Relaxed structures from a DFT study of an adatom of Y on free-standing monolayer 2H-MoS2

They can include metastable forms and reference structures, such as a clean host or a free molecule. Learned potentials proposed many of the starting structures, and made any amorphous part.

A slab (Mo36S72Y, net moment 1 μB), relaxed in HSE06:
109
Lattice="18.902 0 0 -9.451 16.3696 0 0 0 19" pbc="T T F"
S 3.148 1.812 7.221
S 6.301 1.812 7.181
S 9.459 1.812 7.184
S 12.619 1.812 7.232
S 1.567 4.543 7.219
S 4.724 4.544 7.173
S 7.88 4.542 7.164
S 11.037 4.542 7.183
S 14.192 4.536 7.232
S -3.147 7.259 7.209
S -0.009 7.258 7.204
S 3.144 7.277 7.174
S 6.301 7.276 7.16
S 9.458 7.275 7.165
S 12.612 7.273 7.185
S -4.725 10.007 7.19
S -1.578 9.999 7.191
S 1.571 10.006 7.182
S 4.721 10.009 7.174
S 7.878 10.008 7.173
S 11.033 10.008 7.182
S -6.317 12.749 7.208
S -3.16 12.737 7.194
S 0.002 12.737 7.191
S 3.162 12.749 7.204
S 6.3 12.743 7.22
S 9.455 12.739 7.222
S -4.748 15.466 7.207
S -1.577 15.459 7.189
S 1.592 15.466 7.209
S 0.005 1.826 7.316
S -1.579 4.486 7.294
S -7.948 15.502 7.299
S 4.777 15.494 7.294
S 7.873 15.456 7.319
S 15.782 1.801 7.358
Mo 4.744 2.736 8.737
Mo 7.879 2.728 8.72
Mo 11.016 2.731 8.744
Mo 3.164 5.469 8.733
Mo 6.306 5.459 8.71
Mo 9.45 5.458 8.715
Mo 12.594 5.465 8.744
Mo -4.724 8.191 8.741
Mo -1.576 8.188 8.749
Mo 1.575 8.188 8.732
Mo 4.726 8.185 8.713
Mo 7.877 8.18 8.71
Mo 11.028 8.183 8.721
Mo -6.299 10.916 8.74
Mo -3.152 10.915 8.737
Mo -0.002 10.914 8.734
Mo 3.148 10.911 8.732
Mo 6.297 10.896 8.733
Mo 9.453 10.895 8.738
Mo -1.577 13.642 8.737
Mo 1.573 13.641 8.749
Mo -3.151 16.367 8.74
Mo -0.004 16.366 8.741
Mo 3.162 0.012 8.781
Mo 12.584 0.003 8.79
Mo 1.63 2.757 8.796
Mo 14.134 2.754 8.807
Mo 0.009 5.467 8.782
Mo 15.74 5.47 8.79
Mo -4.73 13.644 8.752
Mo 4.721 13.629 8.783
Mo 7.879 13.581 8.797
Mo 11.022 13.625 8.783
Mo 18.822 0.051 8.861
Mo -1.531 2.703 8.891
Mo 6.343 16.345 8.893
S 3.221 1.832 10.319
S 6.319 1.824 10.278
S 9.435 1.822 10.281
S 12.541 1.827 10.328
S 1.621 4.602 10.316
S 4.749 4.563 10.274
S 7.876 4.552 10.26
S 11.006 4.559 10.281
S 14.139 4.596 10.328
S -3.155 7.306 10.31
S 0.009 7.302 10.302
S 3.163 7.289 10.272
S 6.304 7.274 10.256
S 9.447 7.273 10.261
S 12.591 7.288 10.281
S -4.725 10.008 10.287
S -1.575 10.013 10.286
S 1.574 10.004 10.279
S 4.72 9.986 10.272
S 7.874 9.976 10.274
S 11.031 9.986 10.279
S -6.288 12.72 10.308
S -3.148 12.731 10.288
S -0.007 12.728 10.286
S 3.131 12.711 10.302
S 6.276 12.665 10.316
S 9.475 12.665 10.321
S 1.546 15.449 10.31
S -7.877 15.462 10.331
S -4.708 15.456 10.308
S -1.578 15.458 10.287
S -1.569 4.594 10.354
S 4.686 15.431 10.355
S 0.196 1.979 10.545
S 15.577 1.919 10.56
S 7.831 15.207 10.552
Y 17.372 0.881 11.84

A slab (Mo36S72Y, net moment 3 μB), relaxed in HSE06:
109
Lattice="18.902 0 0 -9.451 16.3696 0 0 0 19" pbc="T T F"
S 3.159 1.823 7.019
S 6.299 1.821 7.022
S 9.451 1.819 7.015
S 12.604 1.821 7.022
S 15.743 1.823 7.018
S -1.575 4.543 7.029
S 1.575 4.542 7.029
S 4.727 4.544 7.022
S 7.876 4.547 7.014
S 11.026 4.547 7.014
S 14.176 4.544 7.022
S -3.149 7.275 7.016
S 0 7.269 7.021
S 3.15 7.275 7.016
S 6.302 7.275 7.015
S 9.451 7.275 7.014
S 12.601 7.275 7.015
S -4.725 10.004 7.016
S -1.575 10.003 7.016
S 1.576 10.003 7.016
S 4.726 10.004 7.016
S 7.879 10.005 7.022
S 11.023 10.005 7.022
S -6.304 12.734 7.029
S -3.155 12.734 7.021
S 0 12.732 7.016
S 3.156 12.735 7.021
S 6.305 12.735 7.03
S 9.451 12.723 7.019
S -4.729 15.462 7.029
S -1.575 15.459 7.016
S 1.575 15.459 7.016
S 4.729 15.462 7.029
S 0 1.8 7.073
S -7.892 15.47 7.074
S 7.892 15.469 7.073
Mo -0.001 -0.001 8.648
Mo 3.164 0.033 8.58
Mo 6.308 0.001 8.567
Mo 9.451 0 8.563
Mo 12.595 0.001 8.567
Mo 15.738 0.033 8.579
Mo 1.611 2.723 8.579
Mo 4.727 2.728 8.577
Mo 7.879 2.73 8.564
Mo 11.024 2.731 8.564
Mo 14.175 2.729 8.577
Mo 17.291 2.723 8.579
Mo -3.155 5.462 8.567
Mo 0 5.456 8.575
Mo 3.155 5.461 8.567
Mo 6.304 5.457 8.564
Mo 9.451 5.456 8.562
Mo 12.598 5.457 8.564
Mo -4.725 8.184 8.563
Mo -1.575 8.186 8.565
Mo 1.575 8.186 8.565
Mo 4.726 8.184 8.563
Mo 7.877 8.181 8.564
Mo 11.026 8.181 8.564
Mo -6.298 10.906 8.567
Mo -3.149 10.912 8.565
Mo 0 10.913 8.564
Mo 3.15 10.912 8.565
Mo 6.299 10.907 8.567
Mo 9.451 10.912 8.577
Mo -4.725 13.641 8.575
Mo -1.574 13.64 8.565
Mo 1.574 13.64 8.565
Mo 4.726 13.641 8.575
Mo 7.899 13.614 8.581
Mo 11.005 13.613 8.58
S 6.311 1.82 10.116
S 9.451 1.819 10.111
S 12.591 1.82 10.116
S 7.879 4.548 10.111
S 11.024 4.548 10.111
S -1.587 4.557 10.118
S 1.588 4.557 10.118
S 4.732 4.555 10.116
S 14.171 4.555 10.116
S -3.152 7.28 10.113
S 0 7.28 10.114
S 3.152 7.28 10.112
S 6.301 7.275 10.11
S 9.451 7.272 10.111
S 12.601 7.275 10.111
S -4.722 10 10.113
S -1.574 10.004 10.113
S 1.574 10.004 10.112
S 4.723 10 10.112
S 7.872 9.994 10.116
S 11.03 9.994 10.116
S -6.297 12.715 10.119
S -3.146 12.729 10.115
S 0 12.73 10.113
S 3.147 12.729 10.115
S 6.298 12.716 10.119
S -4.71 15.465 10.119
S -1.57 15.459 10.113
S 1.57 15.459 10.113
S 4.71 15.465 10.118
S 3.165 1.827 10.152
S 15.737 1.827 10.151
S -0.001 1.861 10.206
S 9.452 12.716 10.152
S -7.837 15.438 10.201
S 7.838 15.439 10.203
Y 0.002 -0.001 11.986

A slab (Mo36S72Y, net moment 1 μB), relaxed in HSE06:
109
Lattice="18.902 0 0 -9.451 16.3696 0 0 0 19" pbc="T T F"
S 3.141 1.821 7.037
S 6.291 1.822 7.019
S 9.441 1.822 7.009
S 12.586 1.823 7.015
S 15.722 1.836 7.028
S -1.584 4.548 7.023
S 1.57 4.525 7.041
S 4.717 4.542 7.029
S 7.865 4.551 7.013
S 11.015 4.554 7.009
S 14.165 4.558 7.015
S -3.149 7.277 7.01
S 0.003 7.263 7.023
S 3.15 7.269 7.023
S 6.296 7.278 7.019
S 9.442 7.282 7.013
S 12.593 7.282 7.009
S -4.719 9.999 7.007
S -1.567 9.998 7.009
S 1.582 9.999 7.016
S 4.73 10.007 7.023
S 7.876 10.013 7.029
S 11.018 10.011 7.019
S -6.282 12.718 7.018
S -3.14 12.726 7.01
S 0.009 12.727 7.009
S 3.162 12.735 7.023
S 6.317 12.748 7.041
S 9.444 12.739 7.036
S -7.834 15.436 7.037
S -4.704 15.451 7.018
S -1.568 15.457 7.007
S 1.574 15.459 7.01
S 4.72 15.467 7.022
S -0.021 1.783 7.097
S 7.896 15.497 7.097
Mo 3.191 0 8.577
Mo 9.451 0 8.556
Mo 12.587 0 8.565
Mo 15.692 0.049 8.585
Mo 1.585 2.723 8.609
Mo 4.723 2.725 8.581
Mo 7.87 2.732 8.561
Mo 11.011 2.734 8.557
Mo 14.147 2.745 8.57
Mo 17.255 2.755 8.585
Mo -3.157 5.469 8.565
Mo -0.007 5.45 8.579
Mo 3.148 5.456 8.578
Mo 6.297 5.459 8.568
Mo 9.442 5.461 8.559
Mo 12.588 5.467 8.557
Mo -4.726 8.185 8.556
Mo -1.575 8.184 8.561
Mo 1.576 8.183 8.567
Mo 4.724 8.185 8.569
Mo 7.871 8.187 8.568
Mo 11.02 8.188 8.561
Mo -6.289 10.9 8.561
Mo -3.14 10.907 8.556
Mo 0.006 10.91 8.559
Mo 3.152 10.913 8.567
Mo 6.3 10.915 8.578
Mo 9.452 10.917 8.581
Mo -7.856 13.606 8.577
Mo -4.706 13.63 8.565
Mo -1.565 13.636 8.556
Mo 1.576 13.641 8.561
Mo 7.886 13.636 8.609
Mo 4.728 13.65 8.579
Mo -9.348 16.31 8.629
Mo -3.133 16.367 8.561
S 3.162 1.808 10.146
S 6.31 1.815 10.114
S 9.443 1.82 10.105
S 12.571 1.826 10.11
S 15.693 1.852 10.139
S 7.874 4.549 10.11
S -1.597 4.571 10.131
S 1.576 4.558 10.132
S 4.728 4.55 10.122
S 11.015 4.553 10.105
S 14.155 4.569 10.11
S -3.155 7.284 10.109
S -0.003 7.279 10.114
S 3.149 7.279 10.118
S 6.298 7.277 10.116
S 9.448 7.276 10.11
S 12.596 7.281 10.105
S -4.714 9.995 10.106
S -1.569 10.001 10.107
S 1.575 10.003 10.112
S 4.722 10.002 10.118
S 7.875 10 10.122
S 11.034 9.997 10.114
S -6.269 12.697 10.117
S -3.132 12.721 10.107
S 0.005 12.728 10.107
S 3.146 12.732 10.114
S 6.292 12.726 10.132
S 9.466 12.727 10.146
S -4.68 15.45 10.117
S -1.562 15.454 10.106
S 1.565 15.459 10.109
S 4.693 15.467 10.131
S -0.025 1.845 10.161
S -7.765 15.396 10.225
S 7.84 15.469 10.161
Y -9.319 16.293 11.993

A slab (Mo36S72Y, charge -1), relaxed in r2SCAN+rVV10:
109
Lattice="19.0338 0 0 -9.5169 16.4837 0 0 0 19" pbc="T T F"
S 3.162 1.823 7.22
S 6.341 1.821 7.18
S 9.52 1.821 7.18
S 12.7 1.823 7.22
S 1.573 4.573 7.22
S 4.752 4.574 7.173
S 7.931 4.574 7.162
S 11.11 4.575 7.173
S 14.288 4.573 7.22
S -3.164 7.308 7.205
S -0.008 7.308 7.205
S 3.162 7.327 7.18
S 6.34 7.328 7.162
S 9.521 7.328 7.162
S 12.699 7.327 7.18
S -4.754 10.075 7.189
S -1.586 10.067 7.195
S 1.582 10.075 7.189
S 4.752 10.081 7.18
S 7.931 10.081 7.173
S 11.11 10.081 7.18
S -6.356 12.836 7.205
S -3.177 12.823 7.195
S 0.005 12.823 7.195
S 3.184 12.836 7.205
S 6.343 12.834 7.22
S 9.519 12.834 7.22
S -4.778 15.569 7.205
S -1.586 15.563 7.189
S 1.606 15.57 7.205
S 0.004 1.833 7.304
S 15.858 1.833 7.305
S -1.587 4.497 7.295
S -8.001 15.608 7.294
S 4.828 15.609 7.295
S 7.931 15.562 7.303
Mo 7.931 2.745 8.725
Mo 4.771 2.751 8.743
Mo 11.09 2.751 8.743
Mo 3.182 5.503 8.743
Mo 6.347 5.496 8.717
Mo 9.514 5.496 8.717
Mo 12.679 5.503 8.744
Mo -4.754 8.245 8.747
Mo 1.582 8.245 8.746
Mo 4.757 8.242 8.725
Mo 7.931 8.238 8.717
Mo 11.104 8.242 8.725
Mo -6.339 10.991 8.747
Mo -3.171 10.989 8.747
Mo -0.001 10.989 8.747
Mo 3.167 10.991 8.746
Mo 6.342 10.976 8.743
Mo 9.52 10.976 8.744
Mo -1.586 13.735 8.747
Mo -3.171 16.478 8.746
Mo -0.001 16.478 8.746
Mo 3.188 0.006 8.787
Mo 12.674 0.006 8.787
Mo 1.637 2.775 8.803
Mo 14.224 2.776 8.802
Mo 0.013 5.504 8.787
Mo 15.848 5.504 8.788
Mo -1.586 8.241 8.759
Mo -4.759 13.736 8.759
Mo 1.587 13.736 8.759
Mo 4.756 13.72 8.787
Mo 7.932 13.678 8.803
Mo 11.105 13.719 8.787
Mo 15.946 0.046 8.865
Mo 18.949 0.048 8.865
Mo 17.449 2.651 8.866
S 3.235 1.838 10.333
S 6.36 1.834 10.291
S 9.501 1.834 10.291
S 12.627 1.839 10.333
S -1.586 4.575 10.343
S 1.624 4.629 10.333
S 4.779 4.59 10.291
S 7.931 4.582 10.272
S 11.082 4.591 10.291
S 14.237 4.629 10.334
S -3.175 7.346 10.324
S 0.003 7.346 10.324
S 3.183 7.337 10.291
S 6.348 7.324 10.272
S 9.513 7.324 10.272
S 12.678 7.337 10.292
S 7.931 10.049 10.291
S -4.757 10.074 10.303
S -1.586 10.078 10.306
S 1.585 10.074 10.303
S 4.754 10.058 10.291
S 11.108 10.058 10.292
S -6.328 12.807 10.324
S -3.168 12.818 10.306
S -0.004 12.818 10.305
S 3.156 12.807 10.324
S 6.32 12.763 10.333
S 9.542 12.762 10.334
S -7.934 15.57 10.342
S -4.739 15.56 10.324
S -1.586 15.565 10.303
S 1.567 15.56 10.324
S 4.762 15.57 10.343
S 0.215 1.955 10.592
S 15.645 1.956 10.594
S 7.931 15.319 10.592
Y 17.447 0.916 11.838

A slab (Mo36S72Y, charge -1, net moment 2 μB), relaxed in r2SCAN+rVV10:
109
Lattice="19.0338 0 0 -9.5169 16.4837 0 0 0 19" pbc="T T F"
S 3.165 1.823 7.144
S 6.344 1.821 7.107
S 9.523 1.821 7.111
S 1.577 4.577 7.141
S 4.755 4.575 7.097
S 7.934 4.573 7.09
S 11.114 4.573 7.108
S -3.165 7.31 7.14
S -0.01 7.305 7.138
S 3.164 7.329 7.103
S 6.344 7.327 7.087
S 9.524 7.326 7.092
S 12.702 7.327 7.114
S -4.755 10.077 7.123
S -1.588 10.068 7.127
S 1.58 10.075 7.117
S 4.753 10.08 7.105
S 7.934 10.078 7.101
S 11.113 10.079 7.112
S -6.359 12.837 7.14
S -3.181 12.824 7.129
S 0.002 12.823 7.126
S 3.184 12.837 7.139
S 6.344 12.833 7.144
S 9.522 12.829 7.148
S -4.787 15.571 7.14
S -1.59 15.563 7.121
S 1.604 15.569 7.141
S 0.003 1.841 7.222
S 12.704 1.82 7.152
S -1.591 4.505 7.229
S 14.292 4.574 7.153
S -8.016 15.608 7.238
S 4.811 15.599 7.224
S 15.885 1.816 7.269
S 7.926 15.58 7.254
Mo 6.349 5.495 8.643
Mo 9.515 5.495 8.648
Mo 4.759 8.241 8.649
Mo 7.932 8.236 8.645
Mo 3.175 0.01 8.72
Mo 12.676 0.002 8.726
Mo 7.931 2.746 8.654
Mo 11.095 2.747 8.675
Mo 1.629 2.775 8.714
Mo 4.776 2.753 8.668
Mo 14.233 2.774 8.723
Mo 0.012 5.496 8.719
Mo 3.186 5.506 8.666
Mo 12.684 5.502 8.677
Mo 15.85 5.509 8.725
Mo -4.753 8.247 8.681
Mo -1.587 8.243 8.692
Mo 1.587 8.242 8.673
Mo 11.104 8.241 8.657
Mo -6.34 10.992 8.681
Mo -3.173 10.99 8.681
Mo -0.002 10.99 8.678
Mo 3.17 10.986 8.673
Mo 6.342 10.976 8.668
Mo 9.521 10.972 8.673
Mo -4.763 13.737 8.694
Mo -1.588 13.735 8.68
Mo 1.582 13.734 8.691
Mo 4.76 13.723 8.722
Mo 7.934 13.678 8.716
Mo 11.101 13.715 8.723
Mo -3.176 16.482 8.677
Mo -0.005 16.479 8.677
Mo 18.954 0.081 8.815
Mo -1.54 2.687 8.824
Mo 6.373 16.478 8.835
S 6.359 1.837 10.222
S 9.502 1.835 10.223
S 4.78 4.591 10.215
S 7.93 4.583 10.202
S 11.084 4.589 10.22
S 0.009 7.343 10.249
S 3.186 7.336 10.218
S 6.349 7.322 10.199
S 9.512 7.322 10.203
S 12.679 7.336 10.226
S 7.93 10.047 10.217
S -4.757 10.075 10.238
S -1.585 10.079 10.239
S 1.586 10.071 10.229
S 4.756 10.056 10.218
S 11.107 10.056 10.225
S -3.17 12.82 10.24
S -0.007 12.816 10.238
S -1.591 15.567 10.233
S 3.23 1.847 10.259
S 12.636 1.842 10.267
S -1.582 4.604 10.297
S 1.632 4.625 10.259
S 14.24 4.62 10.267
S -3.175 7.352 10.26
S -6.331 12.807 10.26
S 3.157 12.8 10.25
S 6.331 12.761 10.261
S 9.533 12.761 10.264
S 4.719 15.541 10.31
S -7.936 15.57 10.284
S -4.747 15.566 10.253
S 1.559 15.559 10.255
S 15.701 1.908 10.481
S 0.182 1.963 10.493
S 7.89 15.36 10.495
Y 17.477 0.91 11.913

A slab (Mo36S72Y, charge -1, net moment 4 μB), relaxed in r2SCAN+rVV10:
109
Lattice="19.0338 0 0 -9.5169 16.4837 0 0 0 19" pbc="T T F"
S 0.001 1.825 7.026
S 3.18 1.833 6.991
S 6.344 1.831 6.997
S 9.518 1.829 6.994
S 12.692 1.831 6.997
S 15.855 1.833 6.992
S -1.586 4.583 6.998
S 1.588 4.583 6.998
S 4.761 4.574 6.997
S 7.933 4.577 6.993
S 11.103 4.577 6.993
S 14.275 4.574 6.997
S -3.172 7.325 6.995
S 0.001 7.321 6.999
S 3.174 7.325 6.995
S 6.345 7.324 6.994
S 9.518 7.322 6.993
S 12.69 7.324 6.994
S -4.756 10.07 6.995
S -1.584 10.072 6.996
S 1.586 10.072 6.996
S 4.758 10.07 6.995
S 7.934 10.071 6.997
S 11.101 10.071 6.997
S -6.339 12.814 6.997
S -3.173 12.819 6.998
S 0.001 12.817 6.996
S 3.175 12.819 6.998
S 6.34 12.814 6.997
S 9.518 12.81 6.99
S -7.933 15.568 7.026
S -4.752 15.563 6.998
S -1.584 15.565 6.995
S 1.586 15.565 6.995
S 4.754 15.563 6.998
S 7.935 15.568 7.025
Mo 7.933 2.746 8.548
Mo 11.102 2.746 8.548
Mo 6.348 5.493 8.548
Mo 9.518 5.492 8.547
Mo 12.688 5.493 8.548
Mo -4.758 8.239 8.548
Mo 4.76 8.239 8.548
Mo 7.932 8.237 8.548
Mo 11.103 8.237 8.548
Mo -3.169 10.986 8.55
Mo 3.171 10.986 8.55
Mo 6.344 10.982 8.55
Mo 12.691 10.982 8.55
Mo 1.586 13.732 8.55
Mo 0.001 16.482 8.548
Mo 3.193 0.015 8.555
Mo 6.35 -0.001 8.55
Mo 12.685 -0.001 8.55
Mo 15.842 0.013 8.554
Mo 4.761 2.746 8.555
Mo 14.275 2.745 8.555
Mo 1.612 2.754 8.554
Mo 17.425 2.754 8.554
Mo 0.001 5.493 8.554
Mo 3.177 5.496 8.55
Mo 15.858 5.495 8.55
Mo -1.584 8.241 8.55
Mo 1.586 8.241 8.55
Mo 0.001 10.987 8.55
Mo 9.518 10.985 8.554
Mo -4.757 13.733 8.554
Mo -1.584 13.732 8.55
Mo 4.759 13.734 8.554
Mo 7.936 13.709 8.553
Mo 11.1 13.708 8.553
Mo -9.516 16.481 8.578
S 3.182 1.834 10.124
S 6.351 1.831 10.105
S 9.518 1.829 10.102
S 12.685 1.831 10.105
S 15.854 1.834 10.123
S 0.001 1.853 10.148
S -1.594 4.589 10.109
S 1.596 4.589 10.109
S 4.764 4.58 10.105
S 7.934 4.578 10.102
S 11.101 4.578 10.102
S 14.272 4.58 10.105
S -3.174 7.327 10.103
S 0.001 7.326 10.104
S 3.176 7.327 10.103
S 6.346 7.324 10.102
S 9.518 7.321 10.102
S 12.69 7.324 10.102
S -4.756 10.067 10.103
S -1.584 10.072 10.105
S 1.585 10.072 10.105
S 4.758 10.067 10.103
S 7.931 10.065 10.104
S 11.105 10.065 10.104
S -6.337 12.804 10.109
S -3.17 12.817 10.104
S 0.001 12.816 10.105
S 3.172 12.817 10.104
S 6.339 12.805 10.109
S 9.518 12.809 10.122
S -7.91 15.554 10.148
S -4.742 15.566 10.109
S -1.581 15.566 10.103
S 1.583 15.566 10.103
S 4.744 15.566 10.109
S 7.912 15.554 10.149
Y -9.517 16.482 12.01

A slab (Mo36S72Y, charge -1), relaxed in HSE06:
109
Lattice="18.902 0 0 -9.451 16.3696 0 0 0 19" pbc="T T F"
S 3.137 1.812 7.234
S 6.297 1.81 7.19
S 9.455 1.81 7.19
S 12.615 1.813 7.234
S 1.563 4.539 7.234
S 4.719 4.543 7.184
S 7.876 4.543 7.173
S 11.033 4.543 7.185
S 14.189 4.538 7.234
S -3.143 7.256 7.213
S -0.008 7.256 7.213
S 3.14 7.276 7.19
S 6.297 7.278 7.173
S 9.455 7.278 7.173
S 12.611 7.276 7.19
S -4.722 10.005 7.197
S -1.575 9.997 7.202
S 1.572 10.005 7.197
S 4.72 10.012 7.19
S 7.876 10.011 7.184
S 11.032 10.012 7.19
S -6.313 12.748 7.213
S -3.156 12.735 7.202
S 0.005 12.735 7.202
S 3.163 12.748 7.212
S 6.302 12.747 7.233
S 9.45 12.747 7.234
S -4.746 15.463 7.213
S -1.575 15.456 7.197
S 1.595 15.463 7.213
S 0.003 1.821 7.313
S 15.748 1.821 7.313
S -1.575 4.461 7.307
S -7.95 15.503 7.306
S 4.8 15.504 7.306
S 7.876 15.455 7.311
Mo 4.739 2.733 8.746
Mo 7.876 2.727 8.727
Mo 11.013 2.733 8.746
Mo 3.161 5.466 8.746
Mo 6.303 5.458 8.72
Mo 9.448 5.458 8.72
Mo 12.591 5.466 8.747
Mo -4.721 8.188 8.747
Mo 1.571 8.188 8.747
Mo 4.724 8.186 8.727
Mo 7.876 8.182 8.72
Mo 11.028 8.186 8.727
Mo -6.296 10.915 8.747
Mo -3.149 10.914 8.746
Mo -0.001 10.914 8.746
Mo 3.145 10.915 8.746
Mo 6.298 10.899 8.746
Mo 9.454 10.899 8.746
Mo -1.575 13.64 8.746
Mo -3.15 16.364 8.747
Mo -0.001 16.364 8.747
Mo 3.166 0.008 8.788
Mo 12.585 0.008 8.788
Mo 1.623 2.755 8.813
Mo 14.129 2.755 8.813
Mo 0.015 5.466 8.788
Mo 15.737 5.466 8.788
Mo -1.575 8.184 8.758
Mo -4.726 13.642 8.758
Mo 1.576 13.642 8.758
Mo 4.724 13.624 8.787
Mo 7.876 13.587 8.812
Mo 11.027 13.624 8.788
Mo 15.844 0.051 8.865
Mo 18.81 0.051 8.865
Mo 17.327 2.624 8.866
S 3.215 1.825 10.328
S 6.317 1.821 10.285
S 9.435 1.821 10.285
S 12.537 1.824 10.328
S -1.575 4.542 10.331
S 1.613 4.6 10.328
S 4.746 4.559 10.285
S 7.876 4.551 10.267
S 11.005 4.559 10.285
S 14.139 4.6 10.328
S -3.153 7.296 10.316
S 0.003 7.296 10.316
S 3.16 7.288 10.285
S 6.304 7.274 10.267
S 9.448 7.274 10.267
S 12.591 7.288 10.285
S -4.723 10.005 10.294
S -1.575 10.009 10.296
S 1.573 10.005 10.294
S 4.72 9.989 10.285
S 7.876 9.98 10.285
S 11.032 9.989 10.285
S -6.285 12.719 10.316
S -3.146 12.729 10.296
S -0.004 12.729 10.296
S 3.134 12.719 10.315
S 6.273 12.674 10.328
S 9.478 12.674 10.328
S -7.881 15.463 10.33
S -4.706 15.452 10.316
S -1.575 15.457 10.294
S 1.556 15.452 10.316
S 4.73 15.463 10.33
S 0.227 1.95 10.61
S 15.525 1.95 10.611
S 7.876 15.201 10.606
Y 17.328 0.911 11.827

A slab (Mo36S72Y, charge -1, net moment 2 μB), relaxed in HSE06:
109
Lattice="18.902 0 0 -9.451 16.3696 0 0 0 19" pbc="T T F"
S 6.298 1.808 7.116
S 9.458 1.808 7.12
S 4.721 4.541 7.106
S 7.879 4.539 7.097
S 11.038 4.539 7.115
S -3.143 7.26 7.148
S -0.009 7.257 7.144
S 3.142 7.278 7.109
S 6.299 7.275 7.092
S 9.459 7.274 7.097
S 12.615 7.275 7.119
S -4.722 10.008 7.128
S -1.576 10.001 7.132
S 1.571 10.008 7.122
S 4.721 10.012 7.109
S 7.879 10.007 7.106
S 11.037 10.008 7.117
S -6.316 12.749 7.147
S -3.159 12.737 7.135
S 0.004 12.737 7.132
S 3.166 12.752 7.147
S -4.755 15.464 7.147
S -1.578 15.457 7.128
S -0.003 1.833 7.241
S 3.139 1.809 7.156
S 12.618 1.806 7.165
S -1.579 4.479 7.241
S 1.565 4.545 7.152
S 14.195 4.541 7.164
S 6.302 12.746 7.155
S 9.456 12.738 7.156
S 1.596 15.463 7.151
S 4.788 15.499 7.246
S 15.783 1.804 7.294
S -7.97 15.503 7.255
S 7.873 15.472 7.272
Mo 6.305 5.456 8.641
Mo 9.45 5.455 8.646
Mo 4.726 8.185 8.646
Mo 7.877 8.178 8.641
Mo 3.154 0.009 8.721
Mo 12.587 0.002 8.733
Mo 4.74 2.733 8.669
Mo 7.877 2.726 8.654
Mo 11.017 2.728 8.677
Mo 1.618 2.757 8.721
Mo 14.132 2.756 8.73
Mo -3.161 5.473 8.729
Mo 0.013 5.465 8.72
Mo 3.164 5.469 8.665
Mo 12.595 5.465 8.676
Mo -4.722 8.191 8.678
Mo -1.575 8.189 8.689
Mo 1.576 8.189 8.669
Mo 11.029 8.183 8.654
Mo -6.296 10.914 8.678
Mo -3.15 10.915 8.677
Mo -0.001 10.915 8.674
Mo 3.149 10.912 8.67
Mo 6.299 10.897 8.666
Mo 9.456 10.892 8.671
Mo -4.73 13.643 8.692
Mo -1.577 13.641 8.677
Mo 1.574 13.64 8.691
Mo 4.729 13.629 8.726
Mo 7.886 13.578 8.72
Mo 11.021 13.613 8.724
Mo -3.154 16.366 8.676
Mo -0.004 16.365 8.678
Mo 18.815 0.088 8.825
Mo -1.526 2.691 8.842
Mo 6.342 16.363 8.854
S 6.315 1.824 10.213
S 9.435 1.822 10.216
S 4.747 4.56 10.205
S 7.875 4.551 10.192
S 11.007 4.558 10.211
S -3.154 7.307 10.249
S 0.011 7.3 10.24
S 3.165 7.288 10.207
S 6.305 7.272 10.187
S 9.447 7.271 10.192
S 12.591 7.287 10.215
S -4.724 10.007 10.226
S -1.573 10.013 10.227
S 1.577 10.004 10.217
S 4.724 9.986 10.207
S 7.875 9.974 10.206
S 11.031 9.984 10.214
S -6.286 12.716 10.25
S -3.147 12.731 10.228
S -0.006 12.728 10.228
S 3.136 12.711 10.242
S 1.546 15.45 10.25
S -4.713 15.457 10.245
S -1.581 15.459 10.224
S 3.209 1.832 10.253
S 12.546 1.831 10.264
S -1.569 4.595 10.298
S 1.623 4.598 10.252
S 14.138 4.593 10.261
S 6.29 12.666 10.253
S 9.469 12.663 10.259
S 4.685 15.432 10.307
S -7.88 15.46 10.275
S 15.593 1.915 10.505
S 0.177 1.964 10.503
S 7.831 15.227 10.52
Y 17.351 0.891 11.908
